Relaxed structures from a DFT study of one NO molecule in borophosphosilicate glass with three B and two P to 14 Si (modelled as Si28B6P4O75)

They can include metastable forms, forms that only their symmetry keeps from distorting, and reference structures, such as a clean host or a free molecule. Many lattices were held, and may come from another functional. Learned potentials proposed many of the starting structures, and made any amorphous part.

A cell of the film with one added NO (6 B, 1 N, 76 O, 4 P and 28 Si atoms, net moment 1 μB), relaxed in r2SCAN+rVV10:
115
Lattice="11.4951 -0.2187 0.25 -0.2227 11.9696 -0.2084 0.2532 -0.2089 11.893" pbc="T T T"
B 1.691 1.572 0.124
O 1.935 2.908 0.311
O 4.741 7.154 0.283
O 6.491 5.278 0.532
O 3.883 4.678 0.63
O 11.251 10.142 0.834
O 5.224 9.664 0.918
Si 5.024 5.757 1.035
O 1.021 0.835 1.062
O 4.535 1.441 1.107
O 8.567 3.726 1.162
Si 2.687 3.854 1.377
Si 0.588 11.372 1.554
N 10.085 6.379 1.954
O 2 10.745 2.022
O 1.688 4.864 2.113
O 10.135 7.513 2.218
B 4.396 2.079 2.329
O 6.344 11.653 2.292
Si 5.652 10.203 2.373
O 7.842 1.798 2.519
O 3.392 2.951 2.535
P 8.452 3.236 2.622
O 5.032 5.96 2.627
O 9.973 2.904 2.907
O 6.73 9.218 3.098
O 11.145 11.283 3.104
O 4.33 10.412 3.25
Si 6.66 1.035 3.337
O 5.29 1.87 3.326
O 8.608 10.617 3.517
Si 2.761 10.685 3.459
O 7.755 4.1 3.56
Si 1.455 5.454 3.589
O 1.913 7.004 3.594
B 7.946 9.419 3.708
O 0.541 2.45 3.91
O 11.371 5.212 4.146
Si 9.914 11.373 4.104
Si 5.136 6.367 4.184
P 10.597 2.344 4.272
O 2.743 0.156 4.377
O 4.278 7.729 4.44
O 2.215 9.461 4.363
O 9.807 1.013 4.532
O 8.495 8.461 4.508
O 6.643 6.621 4.624
Si 2.683 7.947 4.653
O 2.234 4.673 4.769
O 7.049 0.861 4.913
O 4.546 5.186 5.108
O 9.131 5.941 5.143
O 10.01 3.339 5.337
Si 8.023 7.093 5.258
Si 10.368 4.969 5.372
B 3.395 4.572 5.491
O 10.247 10.739 5.545
B 2.711 0.429 5.718
O 2.165 1.57 6.222
O 2.301 7.51 6.159
P 6.275 0.88 6.285
O 5.059 1.671 6.321
O 5.808 11.32 6.325
O 2.909 11.396 6.353
O 3.388 3.898 6.671
O 11.044 5.275 6.793
O 7.869 7.435 6.827
O 8.036 10.221 7.019
Si 9.567 10.768 7.008
O 7.365 1.302 7.318
Si 2.383 2.782 7.265
Si 6.481 10.364 7.46
O 0.938 3.473 7.56
O 5.592 9.036 7.585
O 9.792 0.361 7.682
B 2.566 11.415 7.665
Si 0.353 4.946 7.842
Si 2.146 7.411 7.759
O 10.433 9.821 7.973
O 1.261 11.185 8.008
O 1.54 5.981 8.179
O 1.113 8.565 8.207
Si 8.684 1.366 8.291
Si 7.737 6.874 8.323
O 9.133 2.893 8.373
O 8.379 5.404 8.371
O 3.588 7.585 8.465
Si 0.362 9.947 8.47
O 3.473 11.737 8.63
O 2.929 2.268 8.702
O 6.165 6.801 8.755
Si 5.093 8.029 8.774
O 6.399 11.069 8.895
Si 9.201 4.289 9.19
O 10.764 4.682 9.306
O 8.515 7.906 9.319
Si 3.44 1.123 9.703
O 8.365 0.85 9.797
O 0.051 10.109 10.059
Si 7.337 11.513 10.121
O 5.185 8.726 10.245
O 4.835 1.547 10.383
O 8.32 10.296 10.52
O 8.507 4.173 10.631
Si 8.522 8.697 10.73
O 2.349 0.768 10.857
O 0.887 8.042 11.329
O 9.927 8.479 11.518
P 11.441 8.925 11.542
O 6.62 -0.023 11.559
O 7.345 8.087 11.648
Si 5.733 1.326 11.695
Si 5.729 8.297 11.717
O 6.738 2.565 11.808
Si 7.666 3.854 11.943

A cell of the film with one added NO (6 B, 1 N, 76 O, 4 P and 28 Si atoms, net moment 1 μB), relaxed in r2SCAN+rVV10:
115
Lattice="11.4951 -0.2187 0.25 -0.2227 11.9696 -0.2084 0.2532 -0.2089 11.893" pbc="T T T"
B 1.656 1.491 0.152
O 4.836 7.073 0.237
O 1.885 2.821 0.389
O 3.873 4.605 0.565
O 6.502 5.154 0.596
O 11.247 9.979 0.798
O 0.951 0.716 1.041
Si 5.02 5.669 1.008
O 5.436 9.522 0.992
O 4.574 1.377 1.125
O 8.618 3.658 1.191
O 8.574 10.056 1.254
Si 2.698 3.8 1.375
Si 0.476 11.268 1.551
N 8.847 9.069 1.806
O 1.739 4.848 2.112
O 1.847 10.643 2.113
B 4.445 2.052 2.329
O 6.321 11.612 2.361
O 7.914 1.702 2.531
O 3.44 2.923 2.527
Si 5.648 10.155 2.457
P 8.513 3.146 2.648
O 4.927 5.881 2.598
O 10.036 2.829 2.933
O 10.918 11.176 3.02
O 4.236 10.375 3.157
O 5.352 1.884 3.321
Si 6.698 1.01 3.368
O 6.64 9.244 3.368
Si 2.695 10.636 3.495
O 7.812 3.991 3.599
Si 1.516 5.439 3.59
O 1.98 6.987 3.613
O 0.614 2.4 3.912
B 7.882 9.437 3.931
O 8.444 10.702 3.899
O 11.431 5.206 4.14
Si 5.16 6.309 4.138
Si 9.882 11.36 4.221
P 10.675 2.315 4.31
O 2.698 0.125 4.383
O 6.715 6.523 4.41
O 4.347 7.695 4.436
O 2.254 9.421 4.468
O 9.88 1.009 4.645
O 8.508 8.423 4.598
Si 2.756 7.903 4.691
O 2.296 4.645 4.763
O 7.082 0.918 4.947
O 4.605 5.163 5.13
O 9.176 5.9 5.143
Si 8.012 6.996 5.206
O 10.111 3.333 5.359
Si 10.44 4.966 5.372
B 3.446 4.554 5.507
O 10.361 10.708 5.619
B 2.736 0.44 5.716
O 2.188 1.58 6.218
O 2.421 7.411 6.191
P 6.309 0.865 6.312
O 5.884 11.286 6.297
O 3.019 11.445 6.349
O 5.078 1.631 6.368
O 3.42 3.891 6.696
O 11.11 5.288 6.795
O 7.676 7.246 6.757
O 8.08 10.139 7.036
Si 9.603 10.718 7.054
Si 2.413 2.771 7.287
O 7.383 1.287 7.361
Si 6.517 10.322 7.45
O 0.973 3.47 7.596
O 5.619 9.002 7.613
B 2.612 11.41 7.639
O 9.795 0.312 7.713
Si 2.186 7.384 7.785
Si 0.379 4.944 7.864
O 1.283 11.179 7.883
O 1.128 8.55 8.122
O 10.445 9.803 8.07
O 1.566 5.97 8.235
Si 8.703 1.323 8.33
Si 7.658 6.76 8.278
O 9.184 2.838 8.416
O 8.325 5.304 8.376
Si 0.433 9.947 8.44
O 3.584 7.622 8.553
O 2.955 2.217 8.714
O 3.465 11.674 8.669
O 6.114 6.737 8.8
Si 5.108 8.02 8.822
O 6.41 11.074 8.86
Si 9.207 4.246 9.21
O 8.494 7.846 9.155
O 10.757 4.69 9.299
Si 3.452 1.073 9.728
O 8.383 0.806 9.836
O 0.29 10.124 10.053
Si 7.351 11.449 10.105
O 5.269 8.726 10.287
O 4.853 1.481 10.409
O 8.339 10.21 10.411
Si 8.592 8.613 10.568
O 8.534 4.128 10.663
O 2.354 0.731 10.879
O 1.011 7.968 11.248
O 10.073 8.375 11.196
P 11.559 8.844 11.434
O 7.466 7.967 11.54
O 6.636 -0.125 11.561
Si 5.768 1.241 11.709
Si 5.859 8.213 11.718
O 6.805 2.457 11.818
Si 7.705 3.765 11.974

A cell of the film with one added NO (6 B, 1 N, 76 O, 4 P and 28 Si atoms, net moment 1 μB), relaxed in r2SCAN+rVV10:
115
Lattice="11.787 -0.1262 0.1582 -0.1263 11.8653 0.0899 0.1592 0.0905 11.5547" pbc="T T T"
Si 3.942 11.701 0.23
Si 10.937 9.639 0.254
O 10.527 5.616 0.402
O 9.706 10.64 0.507
O 4.925 1.125 0.593
Si 5.152 2.701 0.563
O 8.352 0.914 0.811
O 1.613 3.496 0.941
O 8.443 3.26 1.218
Si 5.635 7.279 1.333
O 3.829 10.694 1.48
B 8.618 1.953 1.648
O 4.605 8.465 1.625
O 11.266 8.819 1.592
O 4.995 5.858 1.838
O 0.041 0.189 1.873
O 5.408 3.408 2.03
O 7.059 7.593 1.995
B 4.165 9.612 2.223
P 2.242 3.181 2.349
O 2.962 1.925 2.446
O 3.178 4.455 2.612
P 4.77 4.636 2.78
B 8.12 7.35 2.804
O 8.975 1.759 2.932
B 11.507 8.804 2.91
O 8.551 6.081 3.011
O 1.068 3.371 3.334
O 0.092 7.758 3.318
O 8.766 8.407 3.42
P 11.675 11.48 3.506
O 4.013 9.664 3.59
O 8.331 11.03 3.564
O 10.466 4.385 3.667
O 11.426 9.935 3.727
Si 9.093 0.558 4
O 1.197 11.864 4.145
O 5.203 4.796 4.151
O 6.487 9.219 4.23
O 10.683 0.278 4.307
Si 0.068 4.23 4.291
Si 9.334 5.405 4.253
Si 8.051 9.595 4.261
O 0.769 5.64 4.702
Si 5.034 9.538 4.836
Si 11.729 6.925 4.922
O 10.171 6.503 5.129
O 8.266 4.659 5.186
O 8.366 1.05 5.324
Si 1.766 0.062 5.628
O 3.255 0.674 5.721
O 11.496 3.218 5.747
O 5.146 10.905 5.664
O 8.562 9.718 5.794
O 0.437 8.044 5.908
O 4.609 8.385 5.873
O 5.829 1.486 6.133
Si 4.711 0.339 6.341
O 1.544 10.438 6.329
O 0.74 1.047 6.363
Si 7.402 1.45 6.55
Si 7.79 4.448 6.714
Si 0.419 2.562 6.805
O 6.289 5.008 6.925
Si 1.179 9.002 6.974
B 8.536 9.089 7.013
O 7.841 2.889 7.088
O 1.805 3.325 7.127
O 8.555 7.732 7.088
Si 4.128 8.201 7.407
O 2.525 8.258 7.434
O 7.607 0.337 7.696
O 8.801 5.225 7.699
O 4.558 0.059 7.928
O 4.622 6.783 7.938
O 4.027 4.235 8.105
Si 5.229 5.307 8.089
O 0.196 9.158 8.249
O 8.498 9.803 8.171
O 10.221 -0.007 8.306
O 11.284 2.372 8.291
Si 8.972 6.706 8.284
Si 2.445 4.089 8.374
O 4.725 9.346 8.398
O 1.738 5.548 8.595
Si 8.564 11.354 8.618
O 10.5 6.889 8.747
Si 4.174 10.716 9.063
O 0.879 0.59 9.231
Si 11.158 1.012 9.17
O 2.569 10.576 9.299
O 5.975 5.252 9.529
Si 11.472 7.935 9.495
O 7.993 6.962 9.553
O 2.183 3.274 9.776
B 1.669 6.159 9.826
O 0.95 7.291 10.003
O 8.912 3.502 10.209
O 8.212 11.505 10.191
Si 1.62 11.482 10.264
Si 6.899 6.202 10.441
O 4.832 11.061 10.508
O 10.478 1.119 10.633
O 10.644 8.678 10.659
O 2.357 5.61 10.904
Si 2.609 4.02 11.148
O 0.659 10.538 11.121
O 2.761 0.405 11.176
Si 9.33 0.158 11.274
O 6.675 2.971 11.25
P 8.037 3.732 11.346
O 6.007 7.24 11.291
O 4.153 3.666 11.432
N 11.183 4.757 11.494
O 7.627 5.234 11.565

A cell of the film with one added NO (6 B, 1 N, 76 O, 4 P and 28 Si atoms, net moment 1 μB), relaxed in r2SCAN+rVV10:
115
Lattice="11.787 -0.1262 0.1582 -0.1263 11.8653 0.0899 0.1592 0.0905 11.5547" pbc="T T T"
Si 10.944 9.64 0.243
Si 3.95 11.696 0.217
Si 5.162 2.698 0.544
O 9.714 10.641 0.493
O 4.928 1.123 0.58
N 10.31 6.022 0.576
O 8.362 0.914 0.796
O 1.617 3.429 0.904
O 11.21 5.36 0.908
O 8.474 3.26 1.198
Si 5.631 7.271 1.335
O 3.838 10.691 1.468
B 8.632 1.952 1.633
O 4.603 8.458 1.63
O 11.269 8.816 1.58
O 0.044 0.181 1.862
O 4.993 5.856 1.852
O 5.402 3.404 2.012
O 7.06 7.587 1.987
B 4.166 9.611 2.219
P 2.231 3.157 2.327
O 2.956 1.909 2.467
O 3.159 4.444 2.561
P 4.748 4.619 2.77
B 8.11 7.342 2.809
O 8.981 1.756 2.918
B 11.496 8.799 2.901
O 8.512 6.069 3.048
O 1.044 3.37 3.291
O 0.067 7.749 3.31
O 8.767 8.401 3.412
P 11.677 11.473 3.495
O 4.012 9.671 3.585
O 8.339 11.029 3.56
O 10.442 4.374 3.673
O 11.417 9.93 3.717
Si 9.1 0.559 3.991
O 1.202 11.847 4.131
O 5.15 4.755 4.152
O 6.488 9.223 4.21
O 10.691 0.279 4.296
Si 0.058 4.22 4.269
Si 9.318 5.393 4.273
Si 8.053 9.592 4.251
O 0.759 5.629 4.681
Si 5.038 9.536 4.826
Si 11.72 6.913 4.915
O 10.164 6.492 5.141
O 8.263 4.63 5.205
O 8.377 1.058 5.315
Si 1.776 0.047 5.612
O 3.262 0.664 5.705
O 11.505 3.199 5.724
O 5.154 10.896 5.665
O 8.556 9.708 5.787
O 0.444 8.032 5.896
O 4.619 8.376 5.86
O 5.837 1.478 6.123
Si 4.717 0.334 6.332
O 0.748 1.029 6.348
O 1.559 10.423 6.313
Si 7.408 1.437 6.545
Si 7.788 4.426 6.732
Si 0.429 2.546 6.783
O 6.286 4.985 6.926
Si 1.19 8.988 6.96
B 8.525 9.073 7.003
O 7.843 2.867 7.111
O 1.815 3.311 7.102
O 8.514 7.716 7.076
O 2.535 8.242 7.421
Si 4.139 8.193 7.394
O 7.61 0.306 7.674
O 8.791 5.215 7.713
O 4.558 0.059 7.919
O 4.633 6.778 7.931
O 4.027 4.23 8.1
Si 5.231 5.299 8.088
O 0.216 9.15 8.239
O 8.515 9.783 8.165
O 10.226 -0.016 8.289
O 11.296 2.362 8.271
Si 8.953 6.704 8.278
Si 2.445 4.073 8.354
O 4.733 9.344 8.381
O 1.729 5.529 8.579
Si 8.573 11.337 8.604
O 10.486 6.908 8.713
Si 4.181 10.711 9.051
O 0.885 0.576 9.215
Si 11.166 1.003 9.151
O 2.577 10.565 9.289
O 5.975 5.245 9.528
Si 11.468 7.929 9.476
O 7.984 6.966 9.555
O 2.183 3.251 9.751
B 1.658 6.134 9.811
O 0.925 7.257 9.995
O 8.921 3.504 10.189
O 8.22 11.499 10.176
Si 1.628 11.474 10.251
Si 6.896 6.197 10.442
O 4.84 11.055 10.496
O 10.485 1.116 10.613
O 10.654 8.681 10.644
O 2.336 5.578 10.89
Si 2.611 3.989 11.127
O 0.671 10.533 11.115
O 2.769 0.401 11.161
O 6.693 2.96 11.246
Si 9.337 0.157 11.257
P 8.053 3.731 11.329
O 5.997 7.227 11.294
O 4.162 3.657 11.403
O 7.626 5.225 11.562

A cell of the film with one added NO (6 B, 1 N, 76 O, 4 P and 28 Si atoms, net moment 1 μB), relaxed in r2SCAN+rVV10:
115
Lattice="11.787 -0.1262 0.1582 -0.1263 11.8653 0.0899 0.1592 0.0905 11.5547" pbc="T T T"
Si 3.955 11.705 0.216
Si 10.927 9.62 0.25
Si 5.19 2.713 0.525
O 9.694 10.623 0.476
O 4.935 1.141 0.551
O 8.366 0.91 0.808
O 1.65 3.516 0.922
O 8.497 3.263 1.176
N 2.092 7.953 1.226
Si 5.689 7.288 1.324
O 3.87 10.72 1.485
B 8.63 1.96 1.631
O 4.7 8.509 1.605
O 11.221 8.821 1.611
O 5.01 5.883 1.833
O 2.026 6.925 1.768
O 11.799 0.067 2.016
O 5.446 3.423 1.991
O 7.117 7.58 1.982
B 4.192 9.625 2.212
P 2.27 3.188 2.333
O 2.971 1.921 2.43
O 3.222 4.444 2.612
P 4.81 4.64 2.76
B 8.152 7.346 2.825
O 8.944 1.78 2.927
B 11.419 8.82 2.939
O 8.577 6.078 3.043
O 1.094 3.393 3.312
O 11.734 7.644 3.524
O 8.776 8.409 3.453
P 11.648 11.497 3.495
O 4.001 9.638 3.577
O 8.332 11.041 3.562
O 10.475 4.366 3.673
O 11.366 9.961 3.737
Si 9.076 0.58 3.995
O 5.262 4.793 4.126
O 1.18 11.858 4.124
O 6.481 9.226 4.208
O 10.673 0.324 4.295
Si 0.09 4.234 4.281
Si 9.334 5.363 4.278
Si 8.043 9.61 4.262
O 0.769 5.656 4.688
Si 5.026 9.525 4.822
Si 11.686 6.912 4.959
O 8.255 4.59 5.175
O 10.152 6.432 5.208
O 8.351 1.068 5.321
Si 1.756 0.044 5.606
O 3.24 0.663 5.698
O 11.535 3.216 5.737
O 5.128 10.892 5.652
O 8.532 9.752 5.8
O 0.412 8.032 5.933
O 4.616 8.368 5.863
O 5.811 1.474 6.125
Si 4.692 0.326 6.328
O 0.722 1.016 6.348
O 1.543 10.42 6.306
Si 7.381 1.442 6.55
Si 7.774 4.427 6.708
Si 0.438 2.537 6.791
O 6.279 5.008 6.905
Si 1.177 8.996 6.976
B 8.512 9.099 7.007
O 7.806 2.875 7.117
O 1.847 3.261 7.109
O 8.515 7.741 7.054
O 2.526 8.25 7.422
Si 4.13 8.191 7.397
O 7.59 0.312 7.679
O 8.785 5.226 7.673
O 4.531 0.046 7.913
O 4.612 6.772 7.935
O 4.042 4.217 8.103
Si 5.232 5.301 8.082
Si 8.955 6.713 8.241
O 8.504 9.794 8.177
O 10.211 -0.002 8.292
O 11.311 2.361 8.283
O 0.211 9.167 8.263
Si 2.461 4.048 8.352
O 4.728 9.337 8.384
O 1.724 5.499 8.54
Si 8.558 11.351 8.61
O 10.485 6.913 8.687
Si 4.17 10.702 9.055
O 0.878 0.555 9.224
Si 11.165 0.999 9.159
O 2.57 10.545 9.304
O 5.99 5.25 9.515
O 7.992 6.975 9.52
Si 11.462 7.921 9.474
O 2.201 3.244 9.762
B 1.667 6.123 9.764
O 0.92 7.231 9.96
O 8.948 3.493 10.162
O 8.204 11.519 10.18
Si 1.619 11.454 10.266
Si 6.921 6.2 10.42
O 4.836 11.056 10.494
O 10.487 1.11 10.623
O 10.653 8.635 10.668
O 2.379 5.59 10.831
Si 2.641 4.012 11.119
O 0.655 10.514 11.127
O 2.761 0.383 11.173
O 6.718 2.972 11.224
Si 9.332 0.157 11.261
P 8.087 3.733 11.305
O 6.04 7.234 11.283
O 4.19 3.682 11.398
O 7.673 5.233 11.528

A cell of the film with one added NO (6 B, 1 N, 76 O, 4 P and 28 Si atoms, net moment 1 μB), relaxed in r2SCAN+rVV10:
115
Lattice="11.787 -0.1262 0.1582 -0.1263 11.8653 0.0899 0.1592 0.0905 11.5547" pbc="T T T"
Si 3.953 11.713 0.22
Si 10.912 9.616 0.254
Si 5.191 2.723 0.526
O 9.68 10.622 0.461
O 4.93 1.152 0.552
O 8.35 0.907 0.804
O 1.648 3.482 0.927
O 2.02 7.979 1.082
O 8.498 3.259 1.174
Si 5.702 7.296 1.321
O 3.871 10.728 1.489
B 8.624 1.955 1.627
O 4.739 8.534 1.603
O 11.169 8.821 1.623
O 5.008 5.899 1.832
N 1.998 7.043 1.778
O 11.779 0.048 2.025
O 5.451 3.438 1.989
O 7.138 7.569 1.971
B 4.212 9.634 2.212
P 2.278 3.18 2.34
O 2.989 1.92 2.447
O 3.219 4.45 2.591
P 4.806 4.653 2.755
B 8.169 7.339 2.817
O 8.943 1.769 2.922
B 11.404 8.814 2.942
O 8.606 6.073 3.024
O 1.106 3.383 3.324
O -0.011 7.766 3.351
O 8.782 8.401 3.458
P 11.631 11.484 3.506
O 4.009 9.64 3.576
O 8.316 11.032 3.558
O 10.49 4.36 3.677
O 11.353 9.947 3.751
Si 9.063 0.571 3.99
O 5.247 4.803 4.124
O 1.166 11.848 4.129
O 6.483 9.202 4.218
O 10.657 0.31 4.305
Si 0.103 4.229 4.288
Si 9.351 5.366 4.269
Si 8.041 9.599 4.264
O 0.785 5.652 4.689
Si 5.028 9.522 4.825
Si 11.708 6.911 4.95
O 8.261 4.608 5.168
O 10.169 6.443 5.19
O 8.332 1.065 5.31
Si 1.756 0.039 5.606
O 5.144 10.894 5.648
O 3.243 0.655 5.684
O 11.545 3.218 5.748
O 8.537 9.75 5.799
O 0.426 8.035 5.925
O 4.603 8.376 5.871
O 5.8 1.48 6.133
Si 4.691 0.322 6.325
O 1.552 10.418 6.314
O 0.729 1.014 6.354
Si 7.373 1.446 6.544
Si 7.778 4.434 6.699
Si 0.448 2.535 6.8
O 6.284 5.015 6.899
Si 1.18 8.994 6.98
B 8.517 9.099 7.006
O 7.809 2.88 7.1
O 1.858 3.256 7.117
O 8.525 7.742 7.055
O 2.523 8.244 7.438
Si 4.127 8.19 7.406
O 7.585 0.318 7.673
O 8.791 5.226 7.669
O 4.515 0.036 7.908
O 4.614 6.77 7.937
O 4.054 4.212 8.11
Si 5.241 5.302 8.081
Si 8.963 6.711 8.241
O 8.499 9.797 8.175
O 10.205 0.001 8.291
O 11.319 2.358 8.29
O 0.206 9.165 8.261
Si 2.474 4.042 8.36
O 4.724 9.334 8.398
O 1.739 5.494 8.553
Si 8.551 11.355 8.605
O 10.494 6.905 8.685
Si 4.162 10.701 9.061
O 0.867 0.542 9.239
Si 11.16 0.997 9.164
O 2.564 10.539 9.322
O 6.003 5.251 9.511
O 8.005 6.974 9.522
Si 11.465 7.918 9.474
O 2.209 3.235 9.767
B 1.665 6.117 9.775
O 0.924 7.231 9.958
O 8.947 3.497 10.16
O 8.189 11.525 10.172
Si 1.611 11.446 10.283
Si 6.93 6.202 10.42
O 4.833 11.07 10.494
O 10.474 1.114 10.623
O 10.652 8.631 10.667
O 2.353 5.579 10.857
Si 2.634 4.001 11.13
O 2.753 0.383 11.184
O 6.717 2.977 11.221
O 0.653 10.504 11.15
Si 9.317 0.158 11.254
P 8.087 3.735 11.304
O 6.046 7.237 11.279
O 4.189 3.693 11.404
O 7.677 5.235 11.532

A cell of the film with one added NO (6 B, 1 N, 76 O, 4 P and 28 Si atoms, net moment 1 μB), relaxed in r2SCAN+rVV10:
115
Lattice="11.787 -0.1262 0.1582 -0.1263 11.8653 0.0899 0.1592 0.0905 11.5547" pbc="T T T"
Si 10.945 9.626 0.245
Si 3.935 11.691 0.223
O 4.902 1.141 0.53
Si 5.142 2.716 0.515
O 9.728 10.641 0.511
O 8.389 0.926 0.801
O 1.58 3.452 0.891
O 8.442 3.263 1.241
Si 5.621 7.297 1.336
O 3.817 10.721 1.505
B 8.668 1.956 1.648
O 4.603 8.497 1.612
O 11.28 8.806 1.581
O 0.102 0.168 1.865
O 4.964 5.897 1.87
O 5.362 3.442 1.979
O 7.045 7.61 2
B 4.154 9.628 2.233
P 2.204 3.183 2.31
O 2.945 1.942 2.438
O 3.122 4.478 2.538
P 4.71 4.644 2.757
B 8.106 7.369 2.81
O 9.118 1.752 2.902
B 11.533 8.785 2.897
O 8.533 6.099 3.022
N 6.274 1.134 3.139
O 5.262 0.599 3.338
O 1.026 3.377 3.287
O 0.085 7.729 3.307
P -0.047 11.586 3.34
O 8.756 8.425 3.421
O 4 9.652 3.604
O 8.369 11.054 3.57
O 10.439 4.397 3.667
O 11.493 9.914 3.716
Si 9.169 0.571 3.995
O 5.11 4.741 4.144
O 1.264 11.845 4.136
O 6.48 9.284 4.198
O 10.751 0.247 4.308
Si 0.044 4.223 4.274
Si 9.316 5.418 4.261
Si 8.051 9.622 4.257
O 0.752 5.623 4.706
Si 5.028 9.512 4.847
Si 11.724 6.915 4.921
O 10.161 6.511 5.139
O 8.245 4.668 5.188
O 8.457 1.078 5.326
Si 1.801 0.052 5.628
O 11.481 3.188 5.716
O 3.283 0.673 5.761
O 8.539 9.725 5.799
O 5.105 10.825 5.758
O 0.445 8.04 5.897
O 4.653 8.313 5.856
O 5.877 1.426 6.122
O 0.757 1.035 6.338
O 1.564 10.429 6.326
Si 4.735 0.312 6.38
Si 7.451 1.431 6.537
Si 7.777 4.437 6.716
Si 0.42 2.546 6.775
O 6.271 4.981 6.928
Si 1.195 8.992 6.964
B 8.508 9.077 7.008
O 7.845 2.878 7.088
O 1.798 3.331 7.086
O 8.481 7.72 7.068
O 2.546 8.245 7.406
Si 4.15 8.177 7.393
O 7.655 0.313 7.676
O 8.778 5.221 7.704
O 4.596 0.067 7.975
O 4.622 6.766 7.958
O 4.017 4.22 8.11
Si 5.223 5.287 8.101
O 0.219 9.151 8.243
O 8.515 9.775 8.177
O 10.254 -0.045 8.297
O 11.293 2.348 8.266
Si 2.43 4.082 8.344
Si 8.933 6.711 8.27
O 4.744 9.332 8.376
O 1.725 5.544 8.566
Si 8.596 11.329 8.616
O 10.465 6.924 8.7
Si 11.184 0.989 9.148
Si 4.195 10.69 9.069
O 0.905 0.567 9.197
O 2.587 10.545 9.281
O 5.975 5.233 9.538
Si 11.45 7.935 9.473
O 7.971 6.966 9.552
O 2.146 3.26 9.738
B 1.641 6.142 9.801
O 0.898 7.255 9.992
O 8.94 3.498 10.235
Si 1.63 11.453 10.237
O 8.241 11.499 10.186
Si 6.892 6.194 10.448
O 4.832 11.006 10.531
O 10.513 1.103 10.615
O 10.632 8.672 10.649
O 2.311 5.584 10.882
Si 2.583 3.996 11.111
O 0.665 10.512 11.091
O 2.758 0.382 11.154
O 6.687 2.982 11.246
Si 9.359 0.159 11.268
O 5.994 7.227 11.298
O 4.135 3.667 11.376
P 8.056 3.737 11.36
O 7.636 5.239 11.573

A cell of the film with one added NO (6 B, 1 N, 76 O, 4 P and 28 Si atoms, net moment 1 μB), relaxed in r2SCAN+rVV10:
115
Lattice="11.787 -0.1262 0.1582 -0.1263 11.8653 0.0899 0.1592 0.0905 11.5547" pbc="T T T"
Si 3.932 11.701 0.231
Si 10.947 9.63 0.25
O 4.909 1.146 0.549
Si 5.147 2.722 0.491
O 9.726 10.64 0.515
O 8.37 0.918 0.793
O 1.594 3.402 0.897
O 8.435 3.256 1.227
Si 5.627 7.313 1.327
O 3.784 10.731 1.509
B 8.652 1.948 1.638
O 4.628 8.531 1.592
O 11.287 8.813 1.587
O 0.099 0.177 1.875
O 5.375 3.48 1.934
O 4.946 5.928 1.869
O 7.056 7.602 1.991
B 4.154 9.642 2.23
P 2.224 3.169 2.32
O 2.982 1.941 2.473
O 3.126 4.479 2.517
P 4.714 4.658 2.736
B 8.113 7.356 2.803
O 9.093 1.744 2.896
B 11.534 8.791 2.904
O 8.542 6.086 3.009
O 6.257 1.339 3.247
O 1.044 3.367 3.295
O 0.092 7.737 3.314
P -0.056 11.591 3.348
N 5.366 0.599 3.38
O 8.759 8.409 3.423
O 3.996 9.642 3.6
O 8.376 11.034 3.555
O 10.449 4.387 3.659
O 11.482 9.92 3.723
Si 9.155 0.558 3.984
O 5.117 4.739 4.123
O 1.252 11.85 4.149
O 6.482 9.271 4.199
O 10.737 0.256 4.311
Si 0.053 4.217 4.271
Si 9.323 5.408 4.251
Si 8.053 9.61 4.252
O 0.758 5.62 4.7
Si 5.029 9.521 4.84
Si 11.727 6.91 4.921
O 10.166 6.5 5.131
O 8.249 4.662 5.18
O 8.406 1.058 5.297
Si 1.789 0.049 5.641
O 11.48 3.188 5.716
O 5.121 10.85 5.731
O 3.269 0.669 5.784
O 8.543 9.722 5.793
O 0.442 8.029 5.906
O 4.645 8.337 5.863
O 5.862 1.445 6.155
O 0.743 1.032 6.349
O 1.552 10.423 6.331
Si 4.729 0.317 6.384
Si 7.442 1.429 6.537
Si 7.784 4.431 6.709
Si 0.414 2.547 6.778
O 6.274 4.963 6.925
Si 1.191 8.984 6.97
B 8.517 9.074 7.001
O 7.867 2.872 7.078
O 1.792 3.332 7.084
O 8.496 7.717 7.062
O 2.543 8.242 7.414
Si 4.147 8.177 7.398
O 7.658 0.309 7.672
O 8.782 5.219 7.697
O 4.625 6.759 7.94
O 4.599 0.049 7.975
O 4.014 4.215 8.108
Si 5.224 5.28 8.092
O 8.523 9.771 8.171
O 10.254 -0.043 8.297
O 11.288 2.354 8.27
Si 2.427 4.077 8.344
Si 8.938 6.707 8.266
O 0.217 9.144 8.251
O 4.739 9.322 8.394
O 1.727 5.54 8.575
Si 8.598 11.324 8.611
O 10.467 6.916 8.71
Si 4.193 10.684 9.081
O 0.901 0.572 9.202
Si 11.179 0.993 9.152
O 2.584 10.548 9.292
O 5.972 5.235 9.531
O 7.971 6.963 9.543
Si 11.451 7.929 9.482
O 2.135 3.246 9.731
B 1.632 6.129 9.814
O 0.897 7.247 10.002
O 8.95 3.505 10.225
Si 1.63 11.463 10.243
O 8.239 11.488 10.182
Si 6.891 6.194 10.441
O 4.83 11.012 10.541
O 10.503 1.102 10.616
O 10.637 8.673 10.656
O 2.284 5.559 10.9
Si 2.572 3.971 11.11
O 0.665 10.524 11.101
O 2.76 0.402 11.151
O 6.69 2.974 11.215
Si 9.351 0.152 11.266
O 4.131 3.652 11.346
P 8.057 3.735 11.345
O 5.997 7.232 11.29
O 7.631 5.234 11.564
